Relaxed point defects in Si13Al4PC15N3 (P3)

Each is one defect in a periodic cell, named by the atoms that it adds and removes. Nearby atoms may have rearranged, and its site needn't be the most stable one. Unless it was free, the lattice is the bulk crystal's, which may come from another functional.

Al in place of one N atom (Al13C45N8P3Si39, charge -1, atomic moments summing to 0.4 μB), loosely relaxed in r2SCAN:
108
Lattice="8.0112 4.6253 0 0 9.2505 0 0 0 15.13" pbc="T T T"
C 2.653 1.613 1.691
C 0.016 6.179 1.811
C 5.352 6.179 1.82
C 5.441 9.264 1.768
C 0.011 0.012 1.893
C 0.019 3.096 1.941
C 2.679 4.635 1.881
C 2.66 7.677 1.893
C 5.35 3.091 1.958
Si 3.603 9.299 2.136
Si 0.89 1.556 2.493
Si 3.579 3.091 2.478
Si 0.901 4.613 2.494
Si 6.238 4.61 2.496
Si 3.557 6.185 2.495
Si 0.917 7.727 2.496
Si 6.26 7.727 2.487
Si 6.228 10.799 2.476
N 0.812 1.589 4.269
N 3.534 3.086 4.259
N 0.896 4.645 4.274
N 6.225 4.622 4.282
N 3.587 6.043 4.268
N 0.776 7.647 4.268
N 6.314 7.643 4.261
Al 3.461 9.095 4.267
N 6.264 10.776 4.257
Al 1.767 3.066 4.991
Al 4.439 4.568 4.995
Al 1.8 6.189 4.993
Al 7.121 6.156 4.999
Al 7.112 9.223 4.986
Al 7.085 12.296 4.995
Al 4.644 7.423 5.139
Al 4.539 10.932 5.096
Al 1.432 9.269 5.152
C 1.773 3.063 6.971
C 4.443 4.598 6.97
C 7.112 6.146 6.976
C 1.779 6.16 6.973
C 7.111 9.23 6.968
C 4.455 10.797 7.037
C 7.106 12.311 6.97
C 4.477 7.64 7.07
C 1.71 9.237 7.079
Si 3.547 9.223 7.538
Si 0.868 1.542 7.611
Si 3.551 3.077 7.592
Si 0.887 4.615 7.561
Si 6.223 4.606 7.572
Si 3.555 6.138 7.601
Si 0.869 7.689 7.604
Si 6.242 7.691 7.608
Si 6.23 10.777 7.591
C 0.879 1.553 9.502
C 3.557 3.086 9.49
C 0.888 4.62 9.475
C 6.229 4.618 9.476
C 3.553 6.155 9.496
C 0.884 7.698 9.498
C 6.245 7.707 9.5
C 3.557 9.24 9.469
C 6.233 10.788 9.49
Si 0.002 3.091 10.111
Si 5.341 3.085 10.097
Si 2.667 4.626 10.09
Si 8.009 4.627 10.087
Si 0.001 6.165 10.079
Si 5.342 6.167 10.075
Si 2.67 7.709 10.097
Si 5.337 9.25 10.082
Si 2.671 10.79 10.07
C 2.675 1.555 11.947
C 0.006 6.181 11.948
C 0.001 0.012 11.983
C 0.004 3.096 12.017
C 5.348 3.098 12.018
C 2.676 4.641 11.975
C 5.348 6.175 11.955
C 2.675 7.72 12.019
C 5.347 9.262 11.978
Si 1.806 3.1 12.579
Si 4.453 4.666 12.601
Si 1.763 6.165 12.593
Si 7.107 6.169 12.604
Si 4.482 7.711 12.593
Si 1.781 9.293 12.592
Si 7.136 9.295 12.583
Si 4.437 10.797 12.588
Si 7.152 12.337 12.601
C 1.911 3.083 14.443
C 4.436 4.784 14.498
C 1.682 6.099 14.474
C 7.027 6.105 14.5
C 4.597 7.679 14.483
C 1.761 9.419 14.479
C 7.134 9.413 14.45
C 4.356 10.74 14.47
C 7.265 12.305 14.498
P 2.66 1.603 15.031
Si 0.015 0.019 15.126
Al 0.012 3.11 15.097
Al 5.349 3.1 15.104
Si 2.676 4.649 15.116
P 0.017 6.183 15.082
P 5.349 6.189 15.093
Al 2.671 7.717 15.07
Si 5.391 9.272 15.06

Al in place of one C atom (Al13C44N9P3Si39, charge -1), relaxed in r2SCAN:
108
Lattice="8.0112 4.6253 0 0 9.2505 0 0 0 15.13" pbc="T T T"
P 2.797 1.735 0.077
Si 7.777 4.624 0.126
Al 2.83 7.422 0.152
C 0 6.184 1.818
C 5.334 6.185 1.839
C 2.702 1.606 1.927
C 2.674 4.644 1.913
C 5.338 9.266 1.889
C 0.004 3.093 1.959
C 5.334 3.109 1.987
C 7.955 4.64 2.009
C 2.689 7.693 2.089
Si 0.873 1.564 2.508
Si 0.889 4.616 2.489
Si 0.898 7.732 2.51
Si 6.247 7.727 2.488
Si 3.563 9.25 2.51
Si 6.21 10.816 2.491
Si 3.582 3.124 2.554
Si 6.205 4.625 2.552
Si 3.554 6.174 2.55
N 0.901 1.54 4.291
N 3.55 3.097 4.322
N 0.884 4.646 4.271
N 6.202 4.647 4.324
N 3.583 6.138 4.325
N 0.865 7.698 4.294
N 6.214 7.705 4.271
N 3.565 9.275 4.293
N 6.243 10.785 4.272
Al 1.77 3.09 5.002
Al 4.446 4.618 5.037
Al 1.78 6.167 4.999
Al 7.119 6.172 5.001
Al 4.445 7.709 4.998
Al 1.777 9.245 4.997
Al 7.117 9.246 4.992
Al 4.455 10.798 5.004
Al 7.108 12.335 5.002
C 1.774 3.073 6.959
C 4.446 4.608 6.964
C 1.775 6.149 6.957
C 7.115 6.156 6.958
C 4.45 7.694 6.957
C 1.776 9.236 6.956
C 7.116 9.237 6.958
C 4.449 10.78 6.959
C 7.112 12.319 6.957
Si 3.56 6.15 7.547
Si 0.884 1.536 7.554
Si 3.562 3.08 7.552
Si 0.886 4.613 7.564
Si 6.22 4.613 7.55
Si 0.886 7.696 7.55
Si 6.23 7.701 7.564
Si 3.561 9.238 7.551
Si 6.226 10.784 7.564
C 3.567 3.087 9.437
C 6.215 4.615 9.433
C 3.566 6.144 9.428
C 0.888 7.696 9.443
C 3.563 9.238 9.447
C 0.886 1.536 9.451
C 0.886 4.613 9.47
C 6.234 7.704 9.471
C 6.226 10.786 9.469
Si 2.683 1.554 10.023
Si 7.986 4.617 10.028
Si 2.684 7.677 10.031
Si 0.003 3.074 10.096
Si 5.336 3.086 10.077
Si 2.675 4.62 10.064
Si 5.34 6.16 10.057
Si 5.338 9.247 10.08
Si 8.01 10.789 10.068
C 2.701 1.576 11.875
C 7.962 4.618 11.887
C 5.345 6.168 11.942
C 2.7 7.654 11.897
C 0.009 3.075 12.028
C 5.337 3.094 11.997
C 2.675 4.623 11.964
C 0 6.167 11.955
C 5.339 9.253 11.985
Si 1.785 9.252 12.311
Si 1.823 3.069 12.6
Si 4.449 4.659 12.591
Si 7.107 6.138 12.599
Si 1.771 6.157 12.582
Si 4.461 7.698 12.585
Si 7.122 9.273 12.608
Si 4.433 10.796 12.598
Si 7.137 12.333 12.591
C 1.939 3.116 14.504
C 4.423 4.785 14.499
C 1.665 6.052 14.483
C 6.967 6.105 14.505
C 4.605 7.664 14.489
Al 1.798 9.262 14.514
C 7.108 9.377 14.506
C 4.434 10.779 14.499
C 7.19 12.261 14.492
Al 0.023 3.059 15.095
Al 5.348 3.117 15.122
Si 2.674 4.657 15.128
P 5.324 6.191 15.089
Si 5.339 9.272 15.11
P 8.001 10.804 15.079

Si in place of one N atom (Al12C45N8P3Si40, charge +1), loosely relaxed in r2SCAN:
108
Lattice="8.0112 4.6253 0 0 9.2505 0 0 0 15.13" pbc="T T T"
Si 0.018 0.039 -0.001
C 2.658 1.677 1.699
C 0.05 6.211 1.819
C 5.365 6.197 1.836
C 5.488 9.3 1.768
C 0.019 0.033 1.906
C 0.03 3.118 1.944
C 2.688 4.684 1.885
C 5.361 3.111 1.957
Si 3.716 9.488 2.1
C 2.745 7.831 2.219
Si 0.884 1.58 2.497
Si 3.589 3.145 2.472
Si 0.91 4.631 2.501
Si 6.244 4.622 2.511
Si 6.279 7.734 2.49
Si 6.266 10.837 2.472
Si 3.603 6.17 2.557
Si 0.877 7.759 2.555
Si 3.281 8.785 4.014
N 3.513 3.013 4.244
N 6.21 10.72 4.245
N 0.828 1.558 4.273
N 0.887 4.628 4.274
N 6.214 4.607 4.292
N 3.58 5.99 4.311
N 0.725 7.609 4.305
N 6.276 7.646 4.264
Al 4.449 10.775 4.946
Al 1.747 3.059 4.999
Al 4.436 4.501 5.023
Al 1.769 6.138 5.029
Al 7.112 6.145 5.004
Al 7.118 9.203 4.996
Al 7.023 12.259 5.023
Al 4.616 7.404 5.137
Al 1.422 9.229 5.139
C 4.42 10.732 6.926
C 1.759 3.051 6.964
C 4.437 4.574 6.978
C 1.771 6.143 6.986
C 7.104 6.13 6.97
C 4.459 7.641 7.04
C 1.724 9.22 7.04
C 7.109 9.212 6.963
C 7.091 12.294 6.979
Si 0.866 1.529 7.603
Si 3.538 3.044 7.565
Si 0.88 4.6 7.573
Si 6.215 4.591 7.584
Si 3.547 6.122 7.603
Si 0.863 7.673 7.603
Si 6.235 7.681 7.604
Si 3.535 9.199 7.557
Si 6.211 10.749 7.564
C 0.878 1.542 9.492
C 3.56 3.068 9.471
C 0.885 4.613 9.478
C 6.227 4.614 9.482
C 3.555 6.153 9.493
C 0.883 7.699 9.493
C 6.24 7.701 9.493
C 3.554 9.235 9.468
C 6.219 10.78 9.471
Si 0 3.083 10.107
Si 2.668 4.622 10.083
Si 8.008 4.625 10.09
Si 0 6.164 10.072
Si 5.343 6.164 10.079
Si 2.668 7.704 10.097
Si 5.336 9.244 10.081
Si 2.668 10.785 10.068
Si 5.34 12.33 10.091
C 0.008 0.021 11.991
C 2.678 1.563 11.953
C 0.008 3.102 12.018
C 5.352 3.103 12.019
C 2.682 4.652 11.981
C 0.017 6.192 11.953
C 5.353 6.186 11.963
C 2.684 7.734 12.027
C 5.356 9.269 11.986
Si 1.81 3.112 12.571
Si 4.461 4.675 12.597
Si 1.78 6.189 12.598
Si 7.112 6.178 12.602
Si 4.487 7.72 12.595
Si 1.787 9.301 12.593
Si 7.149 9.304 12.577
Si 4.443 10.806 12.58
Si 7.157 12.347 12.597
C 1.92 3.114 14.449
C 4.449 4.803 14.503
C 7.035 6.124 14.509
C 1.719 6.163 14.53
C 4.609 7.702 14.512
C 1.776 9.444 14.508
C 7.164 9.437 14.457
C 4.365 10.755 14.477
C 7.276 12.326 14.503
P 2.668 1.642 15.018
Si 5.426 9.297 15.035
Al 0.023 3.126 15.09
Al 5.361 3.122 15.094
Si 2.697 4.678 15.116
P 0.033 6.218 15.089
P 5.363 6.201 15.099
Al 2.709 7.786 15.107

Si in place of one N atom (Al12C45N8P3Si40, charge +3), loosely relaxed in r2SCAN:
108
Lattice="8.0112 4.6253 0 0 9.2505 0 0 0 15.13" pbc="T T T"
C 2.672 1.636 1.79
C 0 6.206 1.836
C 5.355 6.194 1.805
C 0.013 0.042 1.877
C 0.026 3.126 1.928
C 2.686 4.698 1.902
C 2.686 7.8 1.949
C 5.359 9.266 1.931
C 5.352 3.113 1.952
Si 6.246 4.63 2.449
Si 3.566 6.264 2.446
Si 0.919 7.761 2.432
Si 3.544 9.355 2.369
Si 0.89 1.599 2.453
Si 3.606 3.168 2.513
Si 0.901 4.642 2.479
Si 6.291 7.706 2.477
Si 6.196 10.837 2.469
N 0.974 1.556 4.239
N 3.585 6.356 4.242
N 6.362 7.59 4.242
N 0.955 7.73 4.229
N 3.618 3.265 4.317
N 6.256 4.628 4.266
N 0.897 4.676 4.267
N 6.116 10.771 4.327
Al 4.426 4.88 4.861
Si 4.447 9.907 4.89
Al 7.265 12.362 4.893
Al 1.831 3.114 4.975
Al 7.227 6.125 4.986
Al 1.809 6.186 4.971
Al 7.135 9.175 4.993
Al 1.785 9.297 4.956
Al 4.69 7.635 5.117
Al 5.031 12.075 5.753
C 4.408 10.618 6.837
C 1.732 3.001 6.939
C 4.457 4.465 6.871
C 1.763 6.073 6.929
C 7.122 6.063 6.95
C 1.769 9.152 6.924
C 6.995 12.228 6.859
C 4.465 7.536 7.036
C 7.111 9.129 6.953
Si 0.872 7.609 7.527
Si 0.873 1.463 7.569
Si 3.424 3.002 7.62
Si 0.869 4.544 7.569
Si 6.233 4.57 7.589
Si 3.528 6.054 7.579
Si 6.243 7.595 7.61
Si 3.529 9.075 7.577
Si 6.252 10.621 7.591
C 0.855 7.647 9.421
C 6.196 10.723 9.449
C 0.877 1.474 9.457
C 3.548 3.005 9.461
C 0.874 4.558 9.46
C 6.211 4.552 9.455
C 3.54 6.074 9.459
C 6.231 7.637 9.483
C 3.548 9.177 9.451
Si 2.644 4.566 10.092
Si 5.325 6.106 10.074
Si 2.648 7.638 10.077
Si 8.004 7.651 10.104
Si 5.327 9.176 10.087
Si 2.65 10.718 10.075
Si 7.997 10.731 10.061
Si 5.328 12.276 10.093
Si 7.997 13.82 10.074
C 5.33 6.134 11.943
C 2.664 10.766 11.941
C 7.998 10.766 11.936
C 2.66 4.596 11.973
C 2.655 7.679 12.001
C 8.006 7.68 12.015
C 5.33 9.221 11.972
C 5.33 12.304 12.004
C 8 13.847 11.964
Si 1.798 3.056 12.589
Si 4.438 4.629 12.592
Si 1.747 6.132 12.589
Si 7.093 6.132 12.585
Si 4.467 7.673 12.583
Si 1.767 9.262 12.582
Si 7.109 9.255 12.589
Si 4.424 10.755 12.587
Si 7.136 12.303 12.586
C 1.915 3.065 14.479
C 4.428 4.772 14.49
C 1.672 6.106 14.504
C 7.016 6.097 14.484
C 4.582 7.666 14.49
C 1.755 9.419 14.483
C 7.094 9.402 14.498
C 4.346 10.719 14.492
C 7.251 12.3 14.489
Si 0.002 0.02 15.094
P 2.667 1.585 15.055
Al 0.005 3.097 15.072
Al 5.339 3.094 15.082
Si 2.679 4.648 15.114
P 5.345 6.175 15.067
Al 2.67 7.745 15.056
Si 5.339 9.258 15.096
P 8.002 10.813 15.079

Si in place of one N atom (Al12C45N8P3Si40, charge +5), loosely relaxed in r2SCAN:
108
Lattice="8.0112 4.6253 0 0 9.2505 0 0 0 15.13" pbc="T T T"
C 2.652 1.59 1.783
C 0.033 6.173 1.804
C 5.342 6.156 1.796
C 0.006 0.006 1.88
C 0.035 3.087 1.942
C 5.34 3.108 1.933
C 2.682 4.633 1.89
C 5.364 9.255 1.922
C 2.661 7.69 1.961
Si 3.465 9.244 2.069
Si 6.317 7.615 2.337
Si 6.288 10.905 2.341
Si 0.873 1.537 2.47
Si 3.58 3.105 2.469
Si 0.912 4.612 2.481
Si 6.243 4.612 2.464
Si 3.563 6.159 2.476
Si 0.886 7.73 2.473
Si 5.137 9.246 3.797
N 6.124 7.809 4.221
N 6.174 10.659 4.226
N 0.899 1.528 4.258
N 3.531 3.069 4.257
N 0.913 4.632 4.265
N 6.217 4.646 4.255
N 3.561 6.139 4.263
N 0.848 7.676 4.262
Al 1.774 3.077 5.02
Al 4.438 4.605 5.005
Al 7.132 6.136 5.019
Al 1.783 6.157 5.023
Al 7.102 12.36 5.026
Al 1.53 9.225 5.107
Al 7.299 9.248 5.147
Al 4.434 11.06 5.243
Al 4.46 7.39 5.256
C 1.78 3.071 6.97
C 4.445 4.609 6.962
C 1.781 6.15 6.972
C 7.109 6.164 6.957
C 1.79 9.233 6.994
C 7.124 9.236 7.029
C 7.107 12.31 6.961
C 4.448 7.695 7.09
C 4.444 10.772 7.085
Si 0.885 1.556 7.597
Si 3.538 3.1 7.636
Si 0.908 4.612 7.619
Si 6.221 4.613 7.592
Si 3.534 6.129 7.64
Si 0.889 7.675 7.6
Si 6.254 7.7 7.64
Si 3.549 9.236 7.644
Si 6.245 10.783 7.639
C 0.886 1.536 9.478
C 3.562 3.087 9.503
C 0.897 4.615 9.496
C 6.231 4.617 9.475
C 3.555 6.156 9.506
C 0.891 7.704 9.481
C 6.24 7.702 9.505
C 3.555 9.241 9.51
C 6.233 10.791 9.505
Si 2.668 1.543 10.086
Si 0.007 3.082 10.114
Si 5.345 3.086 10.111
Si 2.669 4.623 10.115
Si 0.007 6.164 10.09
Si 5.345 6.161 10.086
Si 2.667 7.704 10.116
Si -0.001 9.248 10.086
Si 5.344 9.249 10.1
C 0.003 0.005 11.982
C 2.671 1.551 11.961
C 0.007 3.085 12.033
C 5.348 3.093 12.033
C 2.675 4.632 11.998
C 0.009 6.174 11.965
C 5.346 6.169 11.961
C 2.671 7.712 12.038
C 5.346 9.256 11.996
Si 1.808 3.086 12.578
Si 4.452 4.66 12.587
Si 1.765 6.157 12.588
Si 7.106 6.157 12.584
Si 4.479 7.701 12.57
Si 1.777 9.287 12.576
Si 7.13 9.284 12.573
Si 4.434 10.793 12.567
Si 7.154 12.333 12.586
C 1.916 3.064 14.487
C 4.428 4.779 14.493
C 1.681 6.087 14.501
C 7.021 6.094 14.496
C 4.589 7.665 14.5
C 1.761 9.41 14.494
C 7.118 9.403 14.502
C 4.345 10.73 14.497
C 7.265 12.296 14.497
P 2.656 1.58 15.014
Al 0.013 3.085 15.038
Al 5.349 3.11 15.035
P 5.349 6.162 15.048
Al 2.662 7.708 14.989
Si 5.356 9.262 14.958
Si 0.005 0.011 15.091
Si 2.684 4.638 15.102
P 0.017 6.189 15.056

Si in place of one N atom (Al12C45N8P3Si40, charge -1), loosely relaxed in r2SCAN:
108
Lattice="8.0112 4.6253 0 0 9.2505 0 0 0 15.13" pbc="T T T"
C 2.655 1.57 1.734
C 0.002 6.162 1.809
C 5.344 6.167 1.819
C 5.394 9.246 1.808
C 0.009 3.084 1.944
C 2.67 4.618 1.878
C 2.645 7.655 1.865
C 0.004 9.25 1.892
C 5.343 12.332 1.963
Si 3.56 9.225 2.261
Si 0.88 1.548 2.494
Si 3.576 3.083 2.494
Si 0.892 4.6 2.495
Si 6.233 4.602 2.499
Si 3.54 6.17 2.483
Si 0.912 7.707 2.484
Si 6.253 7.716 2.489
Si 6.217 10.792 2.491
N 0.835 1.565 4.269
N 3.542 3.15 4.268
N 0.891 4.636 4.274
N 6.232 4.636 4.283
N 3.579 6.079 4.255
N 0.811 7.658 4.255
N 6.28 7.654 4.263
N 6.315 10.812 4.263
Si 3.558 9.268 4.353
Al 1.782 3.064 4.991
Al 4.442 4.614 4.991
Al 1.795 6.179 4.982
Al 7.127 6.168 4.996
Al 7.103 9.236 4.987
Al 7.121 12.321 4.989
Al 4.565 7.491 5.087
Al 1.528 9.232 5.096
Al 4.584 11.008 5.103
C 1.78 3.068 6.97
C 4.449 4.614 6.968
C 1.782 6.163 6.965
C 7.118 6.156 6.971
C 4.472 7.658 7.041
C 1.728 9.241 7.047
C 7.112 9.239 6.968
C 7.117 12.324 6.967
C 4.471 10.823 7.051
Si 3.559 9.242 7.536
Si 0.878 1.541 7.595
Si 3.56 3.089 7.595
Si 0.889 4.617 7.558
Si 6.229 4.616 7.569
Si 3.558 6.154 7.593
Si 0.882 7.699 7.594
Si 6.238 7.699 7.593
Si 6.238 10.792 7.595
C 0.882 1.55 9.493
C 3.558 3.093 9.494
C 0.89 4.621 9.475
C 6.23 4.619 9.475
C 3.553 6.159 9.492
C 0.888 7.699 9.493
C 6.244 7.708 9.492
C 3.56 9.245 9.468
C 6.24 10.792 9.494
Si 0 0.001 10.085
Si 2.672 1.543 10.068
Si 0.003 3.089 10.106
Si 5.342 3.085 10.1
Si 2.667 4.628 10.092
Si 0.004 6.165 10.082
Si 5.343 6.168 10.072
Si 2.672 7.711 10.094
Si 5.341 9.252 10.08
C 2.674 1.548 11.949
C -0.001 0.005 11.982
C 0.002 3.09 12.019
C 5.345 3.091 12.023
C 2.674 4.634 11.979
C 0.004 6.174 11.952
C 5.345 6.17 11.953
C 2.673 7.714 12.022
C 5.344 9.257 11.979
Si 1.805 3.088 12.586
Si 4.451 4.66 12.602
Si 1.759 6.155 12.594
Si 7.104 6.161 12.603
Si 4.481 7.704 12.594
Si 1.779 9.287 12.593
Si 7.129 9.287 12.589
Si 4.433 10.788 12.595
Si 7.149 12.33 12.603
C 1.91 3.059 14.46
C 4.431 4.773 14.5
C 1.672 6.08 14.473
C 7.021 6.093 14.5
C 4.591 7.67 14.485
C 1.758 9.405 14.482
C 7.117 9.4 14.465
C 4.35 10.724 14.483
C 7.259 12.294 14.5
Si 0.01 0.007 15.127
P 2.66 1.578 15.057
Al 0.006 3.096 15.099
Al 5.342 3.088 15.111
Si 2.671 4.633 15.118
P 0.007 6.17 15.086
P 5.343 6.179 15.094
Al 2.661 7.697 15.054
Si 5.375 9.259 15.085

Si in place of one N atom (Al12C45N8P3Si40, charge +2, atomic moments summing to 0.5 μB), loosely relaxed in r2SCAN:
108
Lattice="8.0112 4.6253 0 0 9.2505 0 0 0 15.13" pbc="T T T"
C 2.645 1.681 1.696
C 0.048 6.208 1.818
C 5.359 6.193 1.83
C 5.48 9.295 1.776
C 0.016 0.028 1.9
C 0.021 3.115 1.95
C 2.681 4.682 1.883
C 5.356 3.108 1.954
Si 3.704 9.495 2.056
C 2.749 7.837 2.23
Si 0.876 1.577 2.481
Si 3.586 3.146 2.465
Si 0.904 4.629 2.5
Si 6.24 4.618 2.5
Si 3.602 6.156 2.545
Si 6.271 7.726 2.478
Si 0.867 7.754 2.54
Si 6.263 10.838 2.467
Si 3.267 8.754 3.982
N 3.512 3.013 4.24
N 6.21 10.721 4.244
N 0.86 1.525 4.267
N 0.879 4.619 4.275
N 6.217 4.607 4.284
N 3.577 5.997 4.306
N 0.75 7.621 4.302
N 6.231 7.655 4.262
Al 1.751 3.057 5.003
Al 4.44 4.497 5.022
Al 1.764 6.121 5.036
Al 7.111 6.147 4.99
Al 7.111 9.204 5.002
Al 4.463 10.806 4.969
Al 7.022 12.261 5.023
Al 4.615 7.341 5.193
Al 1.362 9.211 5.199
C 4.429 10.741 6.936
C 1.766 3.056 6.964
C 4.443 4.583 6.975
C 1.775 6.144 6.987
C 7.112 6.134 6.959
C 7.113 9.216 6.963
C 7.103 12.301 6.975
C 4.457 7.652 7.06
C 1.746 9.222 7.058
Si 0.872 1.543 7.609
Si 3.542 3.053 7.572
Si 0.883 4.601 7.578
Si 6.221 4.595 7.586
Si 3.544 6.12 7.616
Si 0.87 7.665 7.616
Si 6.248 7.688 7.61
Si 3.551 9.213 7.584
Si 6.222 10.755 7.571
C 0.883 1.543 9.493
C 3.564 3.073 9.472
C 0.889 4.615 9.479
C 6.232 4.618 9.479
C 3.559 6.156 9.498
C 0.89 7.703 9.497
C 6.242 7.703 9.493
C 3.561 9.24 9.48
C 6.224 10.785 9.472
Si 0.003 3.086 10.107
Si 2.671 4.624 10.087
Si 8.01 4.627 10.092
Si 0.003 6.165 10.075
Si 5.347 6.165 10.082
Si 2.673 7.707 10.104
Si 5.343 9.248 10.086
Si 2.672 10.79 10.072
Si 5.344 12.334 10.093
C 0.009 0.022 11.991
C 2.678 1.566 11.954
C 0.009 3.103 12.018
C 5.353 3.105 12.019
C 2.682 4.653 11.982
C 0.018 6.192 11.954
C 5.354 6.187 11.963
C 2.685 7.736 12.03
C 5.358 9.27 11.988
Si 1.81 3.114 12.569
Si 4.461 4.675 12.594
Si 1.78 6.189 12.595
Si 7.113 6.179 12.598
Si 4.489 7.72 12.591
Si 1.787 9.303 12.589
Si 7.149 9.305 12.575
Si 4.444 10.807 12.576
Si 7.158 12.347 12.594
C 1.915 3.115 14.45
C 4.446 4.802 14.5
C 7.034 6.123 14.507
C 1.715 6.161 14.529
C 4.611 7.7 14.511
C 1.772 9.446 14.506
C 7.162 9.436 14.462
C 4.362 10.754 14.478
C 7.273 12.325 14.5
P 2.664 1.643 15.007
Si 5.422 9.295 15.028
Si 0.013 0.037 15.118
Al 0.019 3.123 15.085
Al 5.359 3.122 15.085
Si 2.695 4.677 15.109
P 0.029 6.219 15.082
P 5.361 6.196 15.09
Al 2.707 7.786 15.071

Si in place of one N atom (Al12C45N8P3Si40, charge +4, atomic moments summing to 0.4 μB), loosely relaxed in r2SCAN:
108
Lattice="8.0112 4.6253 0 0 9.2505 0 0 0 15.13" pbc="T T T"
C 2.668 1.594 1.788
C 0.012 6.179 1.833
C 5.357 6.176 1.802
C 0.013 0.015 1.875
C 0.021 3.102 1.938
C 2.697 4.65 1.913
C 2.69 7.755 1.938
C 5.364 9.252 1.901
C 5.358 12.339 1.943
Si 3.56 9.294 2.266
Si 6.244 4.609 2.436
Si 3.57 6.22 2.435
Si 0.922 7.738 2.422
Si 6.213 10.814 2.45
Si 0.88 1.569 2.452
Si 3.612 3.104 2.485
Si 0.908 4.613 2.478
Si 6.28 7.699 2.464
N 0.935 1.533 4.243
N 3.577 6.296 4.235
N 6.289 7.644 4.246
N 0.963 7.712 4.224
N 3.636 3.059 4.327
N 0.916 4.645 4.27
N 6.24 4.614 4.262
N 6.151 10.752 4.311
Al 4.405 4.789 4.83
Al 7.262 12.339 4.847
Si 4.396 10.212 4.876
Al 1.808 3.07 4.984
Al 7.17 6.142 4.98
Al 1.804 6.167 4.973
Al 7.151 9.182 4.99
Al 1.729 9.278 4.99
Al 4.604 7.673 5.067
Al 5.198 12.179 6.024
C 1.726 3.016 6.944
C 4.444 4.511 6.888
C 1.757 6.095 6.929
C 7.112 6.098 6.945
C 7.118 9.148 6.948
C 1.759 9.18 6.94
C 4.416 10.664 6.856
C 7.016 12.254 6.872
C 4.449 7.606 6.994
Si 0.881 7.631 7.544
Si 0.862 1.486 7.579
Si 3.399 3.03 7.646
Si 0.872 4.562 7.575
Si 6.247 4.627 7.623
Si 3.52 6.103 7.569
Si 6.235 7.629 7.598
Si 3.519 9.119 7.586
Si 6.275 10.613 7.631
C 3.546 6.097 9.447
C 0.856 7.66 9.43
C 0.873 1.49 9.461
C 3.546 3.024 9.473
C 0.875 4.571 9.46
C 6.213 4.569 9.468
C 6.225 7.654 9.472
C 3.547 9.199 9.453
C 6.204 10.735 9.467
Si 2.646 4.586 10.095
Si 5.325 6.125 10.078
Si 2.65 7.655 10.079
Si 8.001 7.664 10.104
Si 5.325 9.187 10.093
Si 2.645 10.733 10.082
Si 8.005 10.741 10.074
Si 5.328 12.288 10.101
Si 8.001 13.833 10.085
C 5.333 6.138 11.942
C 2.664 10.769 11.943
C 8.004 10.768 11.941
C 2.665 4.6 11.973
C 2.659 7.681 12
C 8.006 7.683 12.013
C 5.333 9.224 11.973
C 5.334 12.307 12.006
C 8.003 13.848 11.967
Si 1.798 3.057 12.585
Si 4.443 4.63 12.59
Si 1.753 6.13 12.589
Si 7.095 6.133 12.584
Si 4.47 7.674 12.578
Si 1.769 9.26 12.578
Si 7.115 9.255 12.586
Si 4.425 10.757 12.582
Si 7.141 12.302 12.587
C 1.915 3.05 14.481
C 4.433 4.761 14.49
C 1.679 6.087 14.507
C 7.02 6.085 14.483
C 4.588 7.656 14.483
C 1.757 9.4 14.479
C 7.104 9.39 14.493
C 4.347 10.709 14.485
C 7.258 12.286 14.488
P 2.667 1.565 15.036
Al 2.675 7.723 15.029
Si 0.004 0.005 15.088
Al 0.005 3.083 15.072
Si 2.687 4.626 15.11
P 5.349 6.165 15.06
Si 5.35 9.248 15.068
P 8.009 10.799 15.074
Al 5.345 12.332 15.068
